Relaxed surfaces of ZrTiC (Imma)

Miller indices refer to the conventional cell with roughly a = 6.5 Å, b = 6.3 Å, c = 8.9 Å. A slab's termination, or an adsorbate's site, needn't be the most stable one. Unless it was free, the lattice is the bulk crystal's, which may come from another functional.

A (110) slab (12 C, 12 Ti and 12 Zr atoms), relaxed in r2SCAN:
36
Lattice="6.3616 0 0 0.2037 6.3584 0 0 0 26.711" pbc="T T F"
C 3.263 0.05 7.607
C 3.342 3.258 7.609
Zr 4.899 1.62 7.689
Zr 1.848 4.901 7.717
Ti 4.762 4.785 7.784
Ti 1.913 1.691 7.865
Ti 3.383 3.14 9.806
Zr 3.373 0.069 9.938
C 4.943 1.708 9.915
Zr 0.169 3.332 9.939
Ti 0.165 0.314 10.031
C 1.779 1.712 9.958
Ti 1.618 1.725 12.068
C 0.164 0.164 12.2
Zr 4.956 1.81 12.181
C 0.263 3.34 12.21
Zr 1.931 4.87 12.245
Ti 5.274 4.955 12.359
Ti 0.173 0.016 14.352
Zr 3.326 0.232 14.53
Zr 0.365 3.354 14.466
C 1.948 4.972 14.501
C 5.126 4.969 14.511
Ti 3.518 3.566 14.643
Ti 4.975 4.973 16.68
C 3.429 0.242 16.796
Zr 5.117 1.759 16.773
C 3.527 3.405 16.753
Zr 1.959 5.066 16.772
Ti 2.048 1.847 16.905
Ti 3.544 3.27 18.846
Ti 0.359 0.522 18.927
Zr 3.519 0.283 19.022
Zr 0.337 3.438 18.995
C 1.931 1.892 19.102
C 5.14 1.868 19.104

A (001) slab (12 C, 12 Ti and 12 Zr atoms), relaxed in r2SCAN with the first 12 atoms held:
36
Lattice="6.3811 0 0 0 6.5433 0 0 0 26.2431" pbc="T T F"
Zr 0.031 3.272 11.926
Zr 3.159 3.272 11.926
C 1.595 1.636 11.995
C 1.595 4.907 11.995
Zr 0.031 0 12.064
Zr 3.159 0 12.064
Ti 1.595 1.844 14.098
Ti 1.595 4.7 14.098
C 0 3.272 14.207
C 3.191 3.272 14.207
Ti 4.786 1.844 14.317
Ti 4.786 4.7 14.317
Zr 3.247 0 7.596
Zr 6.325 0 7.596
C 4.786 1.665 7.574
C 4.786 4.878 7.574
Zr 3.252 3.272 7.835
Zr 6.319 3.272 7.835
Ti 4.786 1.441 9.726
Ti 4.786 5.102 9.726
C 3.198 0 9.803
C 6.374 0 9.803
Ti 1.595 1.434 9.877
Ti 1.595 5.109 9.877
Zr 3.2 0 16.347
Zr 6.371 0 16.347
C 4.786 1.625 16.413
C 4.786 4.918 16.413
Zr 3.226 3.272 16.491
Zr 6.346 3.272 16.491
Ti 4.786 1.411 18.493
Ti 4.786 5.132 18.493
Ti 1.595 1.378 18.581
Ti 1.595 5.166 18.581
C 0.012 0 18.707
C 3.179 0 18.707

A (011) slab (8 C, 8 Ti and 8 Zr atoms), relaxed in r2SCAN with the first 12 atoms held:
24
Lattice="6.3616 0 0 -2.9966 5.6117 0 0 0 24.0734" pbc="T T F"
Ti -0.05 2.179 10.039
Ti 1.419 4.629 10.039
Zr -1.611 4.781 10.037
Zr 3.164 1.917 10.118
C -0.039 3.838 11.397
Zr 6.116 0.147 12.676
Zr 1.533 2.896 12.757
Ti -1.497 3.047 12.755
Ti -0.028 5.497 12.755
C -0.141 1.992 13.985
C -1.639 4.798 13.985
C 1.542 4.798 13.985
Zr -0.009 3.82 7.482
Zr 4.751 0.966 7.588
Ti 1.677 1.157 7.668
Ti 3.134 3.588 7.668
C 3.065 0.064 8.785
C 1.547 2.887 8.844
C 4.752 2.877 8.785
Ti 1.259 0.92 15.159
Ti 3.147 4.068 15.159
Zr 4.609 1.051 15.297
Zr -0.078 3.862 15.302
C 6.243 0.071 16.281

A (101) slab (16 C, 16 Ti and 16 Zr atoms), relaxed in r2SCAN:
48
Lattice="6.3616 0 0 0.039 11.0411 0 0 0 25.5234" pbc="T T F"
C 0.071 1.803 7.738
Zr 1.738 2.66 8.722
Zr 0.231 10.975 8.71
Zr 3.373 5.515 8.761
Zr 4.933 8.129 8.773
Ti 5.114 2.565 8.946
Ti 1.958 8.09 9.011
Ti 0.238 5.404 9.105
Ti 3.443 10.918 9.085
C 1.784 0.813 10.096
C 4.997 0.791 10.135
C 0.227 3.555 10.145
C 4.992 6.329 10.124
C 3.424 9.089 10.146
C 1.82 6.324 10.163
Ti 0.236 1.708 11.245
Ti 3.437 7.234 11.24
Ti 1.682 4.566 11.378
Ti 4.877 10.077 11.372
Zr 3.371 1.707 11.477
Zr 4.993 4.516 11.489
Zr 0.198 7.223 11.505
Zr 1.834 10.039 11.487
C 0.304 5.342 12.769
C 3.507 10.888 12.754
Zr 5.141 0.673 14.035
Zr 0.402 3.482 14.047
Zr 1.977 6.191 14.036
Zr 3.613 9.007 14.018
Ti 2.091 0.623 14.146
Ti 5.296 6.153 14.151
Ti 3.536 3.481 14.278
Ti 0.374 8.996 14.283
C 3.546 1.634 15.378
C 1.988 4.376 15.428
C 5.137 4.398 15.389
C 0.388 7.141 15.378
C 1.992 9.906 15.36
C 5.182 9.901 15.4
Ti 0.369 5.311 16.438
Ti 3.573 10.826 16.418
Ti 1.854 8.14 16.513
Ti 5.021 2.624 16.577
Zr 2.034 2.529 16.801
Zr 3.58 5.255 16.814
Zr 5.24 8.101 16.751
Zr 0.439 10.715 16.762
C 3.702 3.386 17.786
